Relaxed structures from a DFT study of gaseous SiF2BrI; name: bromodifluoroiodosilane

They can include metastable forms and fragments. An ion may have rearranged or come apart. Learned potentials proposed many of the starting structures.

The neutral form of SiF2BrI (1 Br, 2 F, 1 I and 1 Si atoms, singlet), relaxed in ωB97X-D3(BJ):
5
pbc="F F F"
Si -0.119 -0.054 -0.031
F -0.371 -1.168 -1.122
F -1.523 0.573 0.329
Br 0.715 -0.984 1.746
I 1.298 1.633 -0.923

The cation of SiF2BrI (1 Br, 2 F, 1 I and 1 Si atoms, charge +1, doublet), relaxed in ωB97X-D3(BJ):
5
pbc="F F F"
Si -0.29 -0.082 -0.126
F -0.408 -0.993 -1.378
F -1.549 0.799 0.09
Br 0.512 -1.026 1.642
I 1.735 1.302 -0.229

The anion of SiF2BrI (1 Br, 2 F, 1 I and 1 Si atoms, charge -1, doublet), relaxed in ωB97X-D3(BJ):
5
pbc="F F F"
Si 0.155 -0.005 0.126
F -0.147 -1.056 -1.071
F -1.302 0.648 0.408
Br 0.165 -1.576 1.943
I 1.129 1.99 -1.406
